Relaxed structures from a DFT study of these cases:
- an O vacancy with added N near the interface of amorphous HfO2 on amorphous In2O3
- an O vacancy near the interface of amorphous HfO2 on amorphous In2O3

They can include metastable forms and reference structures, such as a clean host or a free molecule. Learned potentials proposed many of the starting structures, and made any amorphous part.

A periodic cell (Hf40In52NO157, charge +3, net moment 2 μB), relaxed in r2SCAN:
250
Lattice="11 0 0 0 11 0 0 0 26.2338" pbc="T T T"
O 10.87 9.506 0.009
Hf 7.714 8.18 0.193
Hf 5.648 5.432 0.315
O 9.518 7.173 0.262
O 5.836 9.486 0.267
O 10.977 4.583 0.401
In 1.824 5.68 0.465
O 3.942 6.399 0.526
In 9.807 0.245 0.626
O 1.043 0.813 0.597
O 7.693 0.92 0.743
O 2.685 3.666 0.994
O 2.776 9.621 1.158
In 5.697 0.337 1.397
In 0.721 2.9 1.415
In 4.337 8.257 1.366
O 3.74 1.245 1.59
O 8.655 9.382 1.65
O 6.531 7.213 1.657
O 9.879 1.981 1.921
In 10.705 8.301 1.862
In 7.888 2.833 2.017
O 5.582 4.577 2.102
O 1.45 7.138 2.051
In 2.099 0.114 2.47
O 6.059 1.997 2.671
In 4.167 3.04 2.655
O 0.901 4.642 2.919
O 0.176 10.131 3.08
O 8.164 4.641 3.166
O 5.592 10.126 3.242
O 1.297 1.875 3.327
In 7.47 9.128 3.295
O 4.285 7.399 3.378
In 6.292 6.003 3.455
In 10.096 5.35 3.579
In 2.355 6.346 3.714
O 9.943 7.462 3.717
In 10.24 1.363 3.954
O 8.212 1.897 4.063
O 3.455 4.449 4.113
O 7.045 7.586 4.534
O 2.641 10.466 4.526
In 6.309 0.868 4.56
O 4.264 1.921 4.631
In 1.549 3.521 4.623
In 4.234 8.973 4.834
O 10.372 3.343 4.935
O 7.878 10.344 4.938
In 0.734 9.457 5.005
In 8.103 3.645 5.245
O 2.225 7.952 5.203
O 6.301 5.006 5.388
O 1.231 5.512 5.513
O 9.169 5.466 5.63
In 8.845 7.48 5.624
O 10.659 0.363 5.746
In 4.755 3.618 5.76
In 3.154 0.796 6.108
O 6.629 2.374 6.181
O 5.075 10.641 6.198
O 1.784 2.526 6.466
O 10.334 8.759 6.505
O 4.569 7.859 6.676
In 8.954 10.422 6.673
In 10.714 4.671 6.807
In 2.514 6.648 6.893
O 4.009 5.117 7.067
In 5.893 6.238 7.154
O 7.535 7.809 7.243
In 0.253 1.463 7.54
O 4.165 2.24 7.485
O 1.821 10.846 7.618
O 9.774 2.976 7.713
In 5.947 1.247 7.814
In 5.704 9.234 7.902
O 7.385 10.712 8.045
O 1.34 4.997 8.17
In 2.784 3.569 8.288
O 9.634 5.771 8.391
O 1.609 7.635 8.461
O 10.046 10.904 8.536
O 7.063 5.011 8.579
In 0.449 9.307 8.578
O 4.655 10.796 9.045
In 8.089 7.025 9.14
O 5.928 7.559 9.201
O 1.465 2.092 9.3
In 8.961 3.931 9.403
In 0.349 6.289 9.529
In 2.68 0.331 9.579
O 6.511 2.037 9.681
O 4.016 4.454 9.741
O 9.977 8.102 9.771
In 8.473 0.116 9.982
In 5.963 4.026 10.036
O 1.462 9.883 10.418
O 9.354 1.988 10.584
O 10.598 4.617 10.626
O 6.782 9.978 10.675
In 5.467 0.605 10.946
In 0.394 2.719 10.997
O 7.693 4.233 11.239
In 3.22 5.61 11.233
In 5.898 8.126 11.242
O 3.541 1.179 11.346
O 7.794 7.09 11.344
O 1.322 6.671 11.427
O 3.921 7.502 11.416
O 2.064 3.95 11.791
In 9.57 8.28 11.796
In 2.111 8.604 11.909
O 9.05 10.322 11.967
N 5.069 4.474 12.246
In 8.271 2.524 12.396
O 6.746 1.121 12.466
O 0.756 1.606 12.759
In 0.44 5.28 12.812
In 2.823 2.333 13.01
O 4.764 3.542 13.032
In 8.171 5.457 12.999
O 9.931 3.886 13.104
O 0.227 8.967 13.076
O 9.771 6.782 13.244
O 5.889 8.866 13.21
In 7.319 10.341 13.407
In 10.455 10.906 13.438
O 3.141 9.167 13.583
O 9.225 1.563 14.021
O 7.242 3.609 14.103
O 1.544 3.919 14.309
O 4.225 6.09 14.29
O 0.989 6.463 14.525
O 3.648 1.19 14.556
O 6.983 6.112 14.581
Hf 0.043 2.663 14.692
Hf 4.576 8.194 14.74
O 8.966 9.432 14.731
Hf 10.6 7.891 14.944
In 2.3 10.556 14.886
Hf 5.514 4.555 14.953
O 0.512 0.581 15.143
O 6.964 0.471 15.198
Hf 2.531 5.569 15.518
Hf 7.955 2.346 15.65
O 9.646 3.717 15.707
O 1.143 8.896 15.666
O 6.228 8.485 15.834
O 3.682 3.931 15.855
O 3.966 9.886 16.015
Hf 4.972 0.747 16.181
O 9.389 6.616 16.198
O 5.967 2.759 16.26
O 3.33 7.329 16.281
Hf 7.295 6.983 16.457
O 9.184 1.053 16.61
O 0.896 2.503 16.607
Hf 8.227 10.262 16.598
O 5.802 5.51 16.727
O 10.215 9.839 17.194
Hf 9.43 4.832 17.339
O 1.812 5.141 17.34
Hf 2.243 8.606 17.383
Hf 0.111 0.783 17.478
O 6.283 10.805 17.464
O 3.746 1.309 17.621
Hf 2.583 3.171 17.647
O 8.065 3.33 17.554
O 8.042 8.484 17.697
O 1.732 10.552 17.734
Hf 6.295 4.113 18.066
O 0.672 7.558 18.111
O 7.73 5.749 18.246
O 4.416 3.617 18.52
O 10.667 4.527 18.788
Hf 10.008 8.711 18.886
O 8.42 10.522 18.87
O 1.53 1.722 18.954
O 10.11 1.621 19.089
Hf 6.56 9.773 19.138
O 3.184 9.096 19.163
O 5.894 7.903 19.312
Hf 2.973 0.222 19.365
Hf 1.248 5.895 19.379
O 2.146 3.949 19.615
O 3.182 6.325 19.582
O 9.051 7.312 19.946
O 4.973 10.776 19.92
O 6.171 4.556 20.1
Hf 0.261 2.989 20.152
Hf 7.174 6.502 20.253
O 10.543 10.015 20.276
Hf 8.926 0.698 20.465
Hf 4.107 3.747 20.51
Hf 4.055 7.754 20.489
O 7.2 1.881 20.611
O 0.508 7.517 20.606
O 3.717 1.78 20.741
O 7.164 10.301 21.091
O 0.322 4.985 21.173
O 1.978 10.806 21.187
O 8.466 5.199 21.285
O 9.584 2.574 21.371
O 5.498 6.759 21.495
Hf 5.629 0.853 21.559
Hf 0.883 9.168 21.743
Hf 9.921 6.596 21.844
Hf 7.474 3.566 21.85
O 1.113 2.527 21.983
O 3.205 4.768 21.98
O 7.812 7.644 22.03
O 2.807 8.129 22.018
O 5.38 2.927 22.162
O 9.305 0.192 22.398
O 10.034 8.589 22.64
O 4.26 10.991 22.738
Hf 2.456 1.103 22.83
Hf 8.055 9.613 22.893
Hf 1.328 4.491 23.013
O 6.47 4.856 23.191
O 0.691 6.527 23.18
Hf 10.222 1.844 23.311
Hf 6.466 6.871 23.391
O 6.781 0.395 23.537
O 8.204 2.857 23.551
Hf 4.453 4.425 23.604
O 6.171 8.897 23.658
O 0.789 0.643 23.794
O 2.998 2.852 23.814
O 1.191 9.091 23.817
O 9.26 6.325 23.898
O 4.55 6.472 23.934
O 10.764 3.715 23.998
Hf 2.638 7.354 23.979
O 2.497 5.264 24.517
Hf 5.018 10.347 24.537
Hf 10.488 7.916 24.676
O 8.599 9.062 24.805
O 3.105 0.435 24.874
O 3.551 8.924 24.937
O 9.345 1.194 25.05
Hf 7.404 1.812 25.1
In 9.388 4.784 25.326
O 6.897 6.591 25.413
O 4.983 3.878 25.491
O 5.458 1.15 25.602
O 1.305 7.429 25.599
Hf 1.796 10.068 25.601
In 3.52 2.248 25.866
O 7.774 3.691 26.217

A periodic cell (Hf40In52NO157, charge +4, net moment 1 μB), relaxed in r2SCAN:
250
Lattice="11 0 0 0 11 0 0 0 26.2338" pbc="T T T"
O 10.897 9.507 0.023
Hf 5.404 5.486 0.152
Hf 7.741 8.227 0.232
O 9.524 7.187 0.275
O 5.839 9.498 0.262
O 1.11 0.84 0.549
O 10.947 4.603 0.518
In 9.821 0.231 0.59
O 3.813 6.52 0.612
O 7.727 0.886 0.736
In 1.751 5.749 0.687
O 2.734 3.704 0.967
O 2.81 9.688 1.126
In 5.737 0.364 1.384
In 0.8 2.877 1.355
In 4.357 8.342 1.468
O 3.806 1.3 1.594
O 8.679 9.391 1.72
O 6.575 7.466 1.85
O 9.954 1.955 1.857
O 5.578 4.652 1.94
In 10.691 8.393 1.918
In 7.977 2.802 1.962
O 1.445 7.314 2.17
In 2.163 0.159 2.447
O 6.127 2.058 2.648
In 4.232 3.104 2.66
O 8.361 4.67 2.872
O 1.138 4.807 2.926
O 0.22 10.227 3.132
O 1.408 1.958 3.276
In 6.652 5.84 3.252
In 7.378 9.01 3.326
O 5.606 10.18 3.259
O 4.215 7.556 3.448
In 10.211 5.3 3.493
O 9.944 7.414 3.688
In 2.388 6.478 3.827
In 10.349 1.359 3.868
O 8.313 1.908 4.059
O 3.582 4.469 4.204
In 6.402 0.906 4.508
O 2.69 10.563 4.519
In 1.647 3.578 4.646
O 7.101 7.381 4.621
O 4.377 1.918 4.665
O 10.494 3.406 4.714
In 4.224 9.074 4.894
O 7.854 10.275 4.943
O 6.5 4.783 5.136
In 0.843 9.595 5.074
In 8.369 3.502 5.445
O 2.274 8.054 5.404
O 9.273 5.452 5.629
O 1.435 5.554 5.623
In 9.064 7.494 5.599
O 10.664 0.429 5.717
In 4.868 3.625 5.784
In 3.209 0.858 6.131
O 6.749 2.297 6.214
O 5.097 10.642 6.274
O 1.833 2.537 6.495
In 6.248 6.405 6.481
O 10.422 8.849 6.502
In 8.964 10.454 6.648
O 4.69 7.86 6.682
In 10.84 4.901 6.925
In 2.736 6.686 7.06
O 7.647 7.916 7.151
O 4.545 5.174 7.276
O 9.722 3.049 7.376
In 0.292 1.47 7.496
O 4.24 2.338 7.531
O 1.884 10.843 7.589
In 5.972 1.171 7.762
In 5.792 9.193 7.957
O 7.412 5.09 8.136
O 7.433 10.668 8.125
O 1.634 4.988 8.158
O 10.193 6.468 8.223
O 10.125 10.947 8.459
In 2.792 3.398 8.555
In 0.357 9.122 8.559
O 1.788 7.633 8.672
In 8.308 7 8.954
In 8.631 3.45 9.149
In 5.715 4.448 9.084
O 4.726 10.841 9.083
O 1.385 2.033 9.376
O 6.572 2.427 9.381
O 6.239 7.656 9.36
In 2.653 0.227 9.57
In 0.695 6.005 9.715
O 9.445 8.655 9.826
O 10.311 4.39 9.993
In 8.612 10.797 9.992
O 4.02 4.228 10.101
O 1.376 9.842 10.429
O 9.193 1.939 10.625
In 5.558 0.978 10.813
O 7.424 4.509 10.873
N 7.827 5.822 10.941
In 0.245 2.868 10.998
O 6.705 10.153 10.955
O 3.545 1.187 11.253
O 3.858 7.254 11.281
In 5.775 8.185 11.281
O 1.609 4.664 11.473
O 0.621 7.155 11.483
In 9.954 8.447 11.84
In 2.224 8.52 11.779
In 3.611 5.284 11.926
O 7.213 6.441 11.933
O 9.113 10.388 12.004
In 8.172 2.849 12.367
O 6.688 1.426 12.458
O 0.817 1.864 12.752
In 2.973 2.245 12.979
O 9.718 4.254 12.989
In 0.316 5.599 12.972
O 4.424 3.715 13.077
O 5.915 8.817 13.227
In 7.214 10.465 13.192
O 0.348 9.232 13.331
O 9.598 7.128 13.398
In 10.325 0.067 13.534
O 3.22 9.006 13.492
In 8.225 5.67 13.924
O 9.219 1.804 13.956
O 3.844 6.081 14.084
O 7.199 3.781 14.211
O 1.429 4.124 14.218
O 3.621 1.041 14.514
O 8.862 9.624 14.583
Hf 0.069 2.764 14.689
O 6.332 6.282 14.696
Hf 4.649 8.091 14.722
In 2.276 10.424 14.7
Hf 5.239 4.419 14.869
O 0.669 6.532 14.855
O 6.883 0.453 15.107
O 0.558 0.66 15.125
Hf 10.517 8.238 15.111
Hf 7.897 2.265 15.632
Hf 2.357 5.624 15.572
O 9.598 3.735 15.689
O 1.264 8.947 15.732
O 6.302 8.616 15.849
O 3.487 3.916 15.882
O 8.853 6.405 16.038
O 3.922 9.788 15.981
Hf 4.889 0.65 16.174
O 5.857 2.678 16.188
O 3.393 7.248 16.316
O 9.142 0.894 16.523
Hf 8.044 10.111 16.478
O 0.831 2.559 16.603
Hf 6.956 6.929 16.678
O 5.598 5.346 16.824
O 9.987 9.312 16.854
Hf 0.093 0.837 17.421
Hf 9.282 4.772 17.372
O 1.75 5.129 17.408
Hf 2.283 8.568 17.427
O 7.995 3.227 17.518
O 6.254 10.82 17.47
O 3.592 1.185 17.561
Hf 2.534 3.177 17.669
O 7.838 8.406 17.809
O 1.448 10.423 17.931
Hf 6.201 3.981 18.081
O 0.653 7.535 18.113
O 7.61 5.633 18.327
O 4.368 3.397 18.559
O 10.588 4.514 18.785
O 8.487 10.437 18.765
O 1.483 1.733 18.92
Hf 9.921 8.665 18.856
O 10.069 1.607 19.021
Hf 6.56 9.724 19.121
O 3.2 9.095 19.187
O 5.827 7.852 19.334
Hf 2.912 0.191 19.388
Hf 1.197 5.88 19.398
O 2.113 3.94 19.64
O 3.128 6.349 19.573
O 9.035 7.24 19.908
O 4.96 10.767 19.893
Hf 0.216 2.977 20.145
O 6.059 4.51 20.119
Hf 7.107 6.448 20.302
O 10.464 9.945 20.281
Hf 8.931 0.625 20.416
Hf 4.056 3.665 20.535
Hf 4.022 7.719 20.548
O 7.181 1.813 20.563
O 0.481 7.469 20.651
O 3.623 1.708 20.799
O 7.194 10.234 21.031
O 0.278 4.944 21.189
O 1.916 10.751 21.186
O 9.563 2.51 21.325
O 8.426 5.142 21.27
Hf 5.622 0.782 21.551
O 5.47 6.751 21.592
Hf 7.449 3.49 21.815
Hf 0.837 9.122 21.77
Hf 9.879 6.551 21.855
O 1.067 2.488 21.985
O 3.19 4.758 21.965
O 7.812 7.591 22.012
O 5.356 2.85 22.146
O 2.762 8.046 22.078
O 9.299 0.149 22.365
O 10.004 8.544 22.663
O 4.243 10.896 22.705
Hf 2.466 1.064 22.808
Hf 8.048 9.577 22.886
Hf 1.299 4.453 23.037
O 6.469 4.792 23.175
Hf 10.224 1.791 23.276
O 0.567 6.446 23.26
O 6.76 0.316 23.468
O 8.196 2.754 23.478
Hf 6.586 6.784 23.478
Hf 4.437 4.385 23.567
O 6.195 8.81 23.682
O 0.799 0.574 23.778
O 2.971 2.825 23.791
O 9.088 6.304 23.914
O 1.166 9.013 23.851
O 10.747 3.659 24.042
Hf 2.64 7.303 24.056
O 4.656 6.371 24.166
O 2.515 5.235 24.474
Hf 5.035 10.296 24.521
Hf 10.473 7.877 24.704
O 3.138 0.423 24.837
O 8.603 9.068 24.819
O 3.544 8.903 24.93
O 9.349 1.108 24.997
Hf 7.427 1.777 25.075
O 4.976 3.808 25.44
In 9.408 4.774 25.358
O 5.49 1.109 25.566
O 6.887 6.585 25.567
O 1.28 7.353 25.631
Hf 1.807 10.085 25.569
In 3.532 2.223 25.854
O 7.873 3.558 26.133

A periodic cell (Hf40In52NO157, charge +4, net moment 1 μB), relaxed in r2SCAN:
250
Lattice="11 0 0 0 11 0 0 0 26.2338" pbc="T T T"
O 10.904 9.511 0.018
Hf 5.386 5.49 0.132
Hf 7.746 8.221 0.238
O 9.524 7.202 0.289
O 5.832 9.513 0.265
O 1.104 0.861 0.538
O 10.918 4.605 0.532
In 9.809 0.224 0.613
O 3.792 6.529 0.583
O 7.717 0.892 0.746
In 1.732 5.747 0.728
O 2.721 3.72 0.964
O 2.796 9.729 1.117
In 0.787 2.879 1.341
In 5.723 0.387 1.389
In 4.324 8.356 1.423
O 3.799 1.332 1.598
O 8.687 9.421 1.713
O 9.941 1.961 1.863
O 5.568 4.684 1.937
O 6.583 7.504 1.853
In 10.698 8.418 1.92
In 7.968 2.815 1.966
O 1.459 7.356 2.155
In 2.147 0.195 2.441
O 6.119 2.081 2.653
In 4.229 3.138 2.674
O 8.343 4.675 2.909
O 1.143 4.852 2.92
O 0.213 10.264 3.131
In 6.647 5.883 3.242
O 1.397 2.001 3.269
In 7.37 9.077 3.314
O 5.587 10.23 3.275
O 4.206 7.602 3.413
In 10.209 5.322 3.475
O 9.951 7.429 3.672
In 2.382 6.526 3.824
In 10.339 1.403 3.881
O 8.3 1.95 4.074
O 3.577 4.539 4.207
In 6.382 0.965 4.546
O 2.674 10.652 4.528
In 1.651 3.618 4.648
O 7.121 7.444 4.592
O 4.374 2.015 4.678
O 10.496 3.45 4.71
In 4.191 9.167 4.813
O 7.841 10.331 4.941
In 0.831 9.663 5.086
O 6.492 4.895 5.165
In 8.36 3.57 5.42
O 2.239 8.11 5.36
O 9.276 5.49 5.63
O 1.431 5.599 5.624
In 9.083 7.528 5.584
O 10.644 0.469 5.726
In 4.865 3.732 5.805
In 3.221 0.937 6.157
O 6.751 2.409 6.232
O 5.112 10.781 6.261
In 6.188 6.594 6.416
O 1.815 2.575 6.499
O 10.416 8.889 6.504
O 4.635 8.015 6.579
In 8.94 10.484 6.658
In 10.836 4.933 6.924
In 2.719 6.76 7.036
O 7.667 7.987 7.119
O 4.595 5.336 7.281
O 9.731 3.082 7.394
In 0.28 1.5 7.51
O 4.244 2.464 7.525
O 1.886 10.902 7.603
In 6.001 1.356 7.832
In 5.705 9.36 7.892
O 1.636 5.011 8.149
O 7.403 10.774 8.127
O 10.162 6.485 8.241
O 7.529 5.14 8.381
O 10.105 10.96 8.467
In 2.774 3.422 8.615
In 0.341 9.151 8.575
O 1.769 7.663 8.652
In 8.258 7.103 8.948
In 5.705 4.715 9.149
O 6.014 7.698 9.135
O 4.687 10.993 9.054
In 8.658 3.462 9.181
O 1.344 2.072 9.406
O 6.585 2.603 9.495
In 2.606 0.282 9.611
In 0.675 6.01 9.691
O 9.437 8.673 9.838
In 8.595 10.751 10.011
O 4.019 4.279 10.089
O 10.296 4.394 10.076
O 1.358 9.862 10.427
O 9.179 1.884 10.636
In 5.514 0.98 10.826
O 6.644 10.113 10.873
In 0.231 2.864 11.096
O 7.503 6.797 11.148
In 5.691 8.189 11.126
N 6.889 5.561 11.234
O 3.517 1.248 11.279
O 3.776 7.265 11.314
O 1.683 4.625 11.47
O 0.558 7.111 11.453
O 7.758 4.713 11.753
In 2.103 8.522 11.814
In 3.681 5.28 11.933
In 9.775 8.254 11.88
O 9.017 10.261 12.053
In 8.167 2.594 12.388
O 6.621 1.263 12.5
O 0.847 1.728 12.768
In 0.434 5.525 12.945
In 2.967 2.278 13.046
O 10.042 3.914 12.996
O 4.492 3.698 13.063
O 5.855 8.676 13.145
In 7.144 10.31 13.203
O 0.263 9.058 13.303
O 9.635 6.877 13.424
O 3.164 9.061 13.48
In 10.299 10.893 13.576
O 9.237 1.646 13.992
In 8.515 5.234 13.971
O 4.019 6.061 14.133
O 7.24 3.477 14.191
O 1.579 3.973 14.194
O 3.638 1.023 14.549
Hf 0.097 2.687 14.626
O 6.705 5.968 14.644
O 8.853 9.431 14.622
Hf 4.551 8.109 14.702
Hf 5.358 4.317 14.842
O 0.796 6.428 14.81
In 2.256 10.429 14.751
O 6.903 0.343 15.117
O 0.534 0.59 15.147
Hf 10.511 8.061 15.166
O 9.587 3.764 15.592
Hf 2.463 5.533 15.576
Hf 7.914 2.14 15.667
O 1.25 8.873 15.718
O 6.243 8.452 15.76
O 3.575 3.837 15.884
O 3.897 9.756 16
O 9.093 6.439 16.132
Hf 4.9 0.612 16.188
O 5.896 2.598 16.229
O 3.385 7.214 16.31
Hf 7.06 6.833 16.547
Hf 8.074 10.022 16.492
O 9.166 0.797 16.558
O 0.813 2.53 16.599
O 5.639 5.326 16.77
O 10.01 9.238 16.886
Hf 0.113 0.796 17.427
Hf 9.341 4.734 17.371
O 1.798 5.072 17.394
Hf 2.286 8.526 17.421
O 8.04 3.19 17.5
O 6.26 10.725 17.452
O 3.615 1.146 17.58
Hf 2.558 3.115 17.664
O 7.787 8.346 17.762
O 1.483 10.387 17.91
Hf 6.234 3.958 18.053
O 0.682 7.47 18.111
O 7.648 5.593 18.279
O 4.395 3.386 18.542
O 10.626 4.466 18.787
O 8.502 10.352 18.785
O 1.496 1.68 18.919
Hf 9.957 8.611 18.872
O 10.079 1.563 19.026
Hf 6.569 9.668 19.125
O 3.195 9.036 19.207
Hf 2.926 0.137 19.4
Hf 1.23 5.83 19.399
O 5.832 7.826 19.403
O 2.133 3.883 19.631
O 3.161 6.282 19.589
O 9.037 7.199 19.901
O 4.973 10.734 19.883
Hf 0.236 2.929 20.15
O 6.097 4.478 20.092
Hf 7.119 6.407 20.289
O 10.501 9.91 20.278
Hf 8.942 0.582 20.419
Hf 4.081 3.638 20.52
O 7.202 1.781 20.561
O 0.486 7.434 20.637
Hf 4.034 7.661 20.573
O 3.643 1.677 20.79
O 7.199 10.213 21.037
O 0.301 4.907 21.181
O 1.933 10.715 21.2
O 9.579 2.473 21.329
O 8.442 5.111 21.277
Hf 5.635 0.753 21.54
O 5.481 6.671 21.609
Hf 7.47 3.457 21.818
Hf 0.854 9.081 21.773
O 3.202 4.716 21.949
Hf 9.889 6.52 21.856
O 1.079 2.447 21.989
O 7.816 7.565 22.004
O 5.376 2.831 22.13
O 2.768 8.002 22.098
O 9.318 0.114 22.366
O 10.012 8.513 22.657
O 4.258 10.873 22.702
Hf 2.486 1.043 22.81
Hf 8.05 9.549 22.887
Hf 1.315 4.428 23.031
O 6.496 4.753 23.196
Hf 10.237 1.757 23.284
O 0.562 6.414 23.253
O 6.772 0.293 23.472
O 8.223 2.729 23.482
Hf 6.61 6.752 23.48
Hf 4.452 4.369 23.554
O 6.199 8.783 23.685
O 0.823 0.547 23.801
O 2.984 2.809 23.784
O 9.082 6.284 23.918
O 1.169 8.985 23.858
O 10.768 3.627 24.046
Hf 2.647 7.283 24.084
O 4.677 6.348 24.18
O 2.536 5.216 24.449
Hf 5.047 10.284 24.526
Hf 10.472 7.86 24.71
O 3.16 0.423 24.833
O 8.609 9.053 24.814
O 3.542 8.897 24.948
O 9.355 1.081 25.004
Hf 7.433 1.758 25.078
In 9.41 4.737 25.336
O 4.974 3.8 25.437
Hf 1.796 10.111 25.549
O 5.495 1.107 25.561
O 6.892 6.576 25.579
O 1.262 7.305 25.629
In 3.53 2.23 25.855
O 7.876 3.542 26.131

A periodic cell (Hf40In52NO157, charge +3, net moment 2 μB), relaxed in r2SCAN:
250
Lattice="11 0 0 0 11 0 0 0 26.2338" pbc="T T T"
O 10.916 9.512 0.029
Hf 5.5 5.537 0.244
Hf 7.734 8.202 0.216
O 5.872 9.516 0.244
O 9.536 7.185 0.279
O 10.953 4.605 0.486
In 9.84 0.24 0.614
O 1.101 0.846 0.565
O 3.841 6.527 0.55
O 7.745 0.897 0.739
In 1.775 5.731 0.673
O 2.723 3.714 0.985
O 2.829 9.696 1.141
In 5.742 0.378 1.374
In 0.787 2.897 1.373
In 4.37 8.338 1.454
O 3.799 1.308 1.586
O 6.497 7.332 1.707
O 8.687 9.375 1.685
O 9.941 1.988 1.869
In 10.716 8.367 1.913
In 7.958 2.841 1.99
O 5.556 4.662 2.026
O 1.495 7.306 2.148
In 2.162 0.167 2.46
O 6.114 2.058 2.64
In 4.211 3.1 2.681
O 1.061 4.8 2.917
O 8.214 4.654 3.122
O 0.216 10.217 3.101
O 5.605 10.156 3.199
O 1.397 1.965 3.282
In 7.439 9.102 3.3
In 6.422 5.958 3.407
O 4.274 7.463 3.429
In 10.153 5.33 3.539
O 9.979 7.435 3.715
In 2.373 6.447 3.82
In 10.331 1.389 3.882
O 8.29 1.902 4.039
O 3.531 4.495 4.198
In 6.368 0.914 4.513
O 2.706 10.528 4.494
O 4.359 1.96 4.641
In 1.597 3.592 4.649
O 7.105 7.537 4.55
O 10.445 3.423 4.733
In 4.245 9.019 4.859
O 7.881 10.347 4.92
In 0.828 9.57 5.045
In 8.258 3.605 5.296
O 6.371 4.969 5.345
O 2.263 8.028 5.345
O 1.344 5.557 5.616
In 8.956 7.507 5.612
O 10.746 0.455 5.695
O 9.216 5.472 5.664
In 4.794 3.66 5.823
In 3.223 0.843 6.101
O 6.722 2.385 6.165
O 5.132 10.655 6.159
O 1.874 2.554 6.462
O 10.379 8.857 6.469
In 9.025 10.544 6.602
O 4.639 7.866 6.664
In 10.771 4.885 6.937
In 6.064 6.306 6.977
In 2.642 6.673 7.042
O 7.592 7.821 7.194
O 4.238 5.136 7.337
O 9.746 3.031 7.429
In 0.362 1.524 7.518
O 4.247 2.28 7.489
O 1.915 10.844 7.56
In 6.037 1.25 7.754
In 5.813 9.273 7.811
O 7.472 10.715 8.018
O 1.522 4.942 8.193
O 10.099 6.418 8.261
O 10.175 0.009 8.406
In 2.899 3.5 8.49
O 7.298 5.092 8.528
In 0.344 9.153 8.545
O 1.707 7.617 8.642
O 4.764 10.878 8.986
In 8.292 7.05 9.067
In 8.688 3.406 9.2
O 6.017 7.618 9.158
O 1.479 2.082 9.393
In 2.688 0.235 9.523
O 6.681 2.348 9.468
In 0.613 5.998 9.727
O 9.539 8.74 9.757
In 5.934 4.336 9.872
In 8.751 10.798 9.982
O 10.205 4.413 10.137
O 4.037 3.879 10.254
O 1.321 9.928 10.39
O 9.267 1.831 10.635
N 3.725 6.662 10.688
O 6.849 10.203 10.706
In 5.618 0.885 10.785
O 3.766 7.872 11.001
In 6.089 8.332 11.047
In 0.249 2.831 11.076
O 3.63 0.858 11.312
O 7.838 7.119 11.257
O 1.486 4.636 11.422
O 7.304 4.306 11.455
O 0.503 7.124 11.506
In 9.638 8.22 11.853
In 1.817 8.731 11.964
In 3.406 4.872 12.051
O 9.03 10.256 12.102
In 8.216 2.635 12.413
O 6.654 1.258 12.522
O 0.959 1.639 12.758
O 10.094 3.72 12.881
In 7.764 5.699 12.949
In 3.069 1.891 12.991
In 0.189 5.493 12.994
O 5.854 8.797 13.012
O 4.454 3.431 13.132
In 7.198 10.387 13.324
O 9.464 6.789 13.438
O 0.181 9.005 13.357
O 3.135 8.921 13.531
In 10.305 10.869 13.624
O 3.739 5.95 13.861
O 9.239 1.614 14.027
O 7.297 3.68 14.244
O 1.515 4.043 14.165
O 6.249 6.166 14.307
Hf 4.65 7.796 14.444
O 3.737 0.839 14.594
Hf 0.142 2.661 14.592
O 8.825 9.434 14.704
Hf 5.334 4.211 14.838
O 0.677 6.418 14.839
In 2.301 10.319 14.876
O 6.948 0.393 15.2
O 0.58 0.543 15.157
Hf 10.435 8.015 15.241
Hf 2.369 5.519 15.521
O 6.108 8.441 15.617
Hf 7.982 2.249 15.658
O 9.719 3.646 15.693
O 1.206 8.821 15.789
O 3.563 3.86 15.877
O 3.427 7.19 16.119
O 5.915 2.629 16.219
O 9.065 6.52 16.162
Hf 4.934 0.581 16.287
O 3.781 9.841 16.349
Hf 7.077 6.926 16.459
O 9.229 0.852 16.607
O 0.966 2.494 16.556
O 5.756 5.337 16.617
Hf 8.136 10.12 16.586
O 9.963 9.136 16.974
Hf 9.37 4.787 17.301
O 1.812 5.099 17.387
Hf 2.437 8.545 17.384
Hf 0.177 0.853 17.453
O 8.057 3.249 17.513
O 6.331 10.821 17.536
O 3.67 1.239 17.659
Hf 2.6 3.147 17.68
O 7.533 8.416 17.683
Hf 6.275 4.039 18.03
O 1.431 10.354 17.997
O 0.786 7.471 18.117
O 7.626 5.678 18.248
O 4.425 3.535 18.534
O 10.635 4.51 18.755
O 8.574 10.305 18.832
O 1.515 1.71 18.942
O 10.101 1.605 19.041
Hf 10.21 8.653 18.984
O 3.212 9.043 19.241
Hf 6.602 9.687 19.166
Hf 2.948 0.158 19.416
Hf 1.264 5.859 19.369
O 5.832 7.88 19.478
O 2.153 3.916 19.639
O 3.205 6.287 19.59
O 9.069 7.303 19.857
O 4.989 10.754 19.91
Hf 0.248 2.984 20.145
O 6.165 4.508 20.088
Hf 7.167 6.451 20.251
Hf 8.975 0.613 20.437
O 10.581 10.023 20.38
Hf 4.122 3.706 20.526
O 7.238 1.824 20.581
O 0.5 7.546 20.603
Hf 4.052 7.673 20.592
O 3.693 1.738 20.771
O 7.227 10.27 21.061
O 0.32 4.981 21.162
O 2.008 10.761 21.233
O 9.607 2.528 21.34
O 8.477 5.176 21.272
Hf 5.656 0.811 21.536
O 5.512 6.648 21.585
Hf 7.5 3.514 21.822
Hf 0.913 9.149 21.83
Hf 9.92 6.588 21.854
O 1.116 2.513 21.985
O 3.232 4.757 21.972
O 7.846 7.619 21.99
O 5.408 2.886 22.133
O 2.798 8.053 22.117
O 9.315 0.18 22.394
O 10.045 8.57 22.674
O 4.293 10.954 22.728
Hf 2.513 1.104 22.827
Hf 8.073 9.596 22.902
Hf 1.343 4.489 23.019
O 6.525 4.787 23.215
O 0.638 6.49 23.211
Hf 10.263 1.816 23.288
Hf 6.591 6.798 23.428
O 6.809 0.336 23.51
O 8.246 2.787 23.501
Hf 4.485 4.419 23.595
O 6.206 8.834 23.655
O 0.839 0.592 23.773
O 3.034 2.849 23.807
O 9.176 6.317 23.893
O 1.198 9.036 23.892
O 10.79 3.691 24.02
O 4.664 6.42 24.106
Hf 2.676 7.315 24.094
O 2.539 5.246 24.481
Hf 5.067 10.322 24.533
Hf 10.496 7.894 24.717
O 8.618 9.064 24.822
O 3.164 0.455 24.86
O 9.397 1.144 25.021
O 3.569 8.935 24.951
Hf 7.465 1.789 25.087
In 9.42 4.777 25.331
O 4.999 3.888 25.492
O 6.943 6.572 25.486
O 5.513 1.155 25.57
O 1.281 7.334 25.637
Hf 1.831 10.122 25.593
In 3.572 2.269 25.867
O 7.882 3.595 26.17
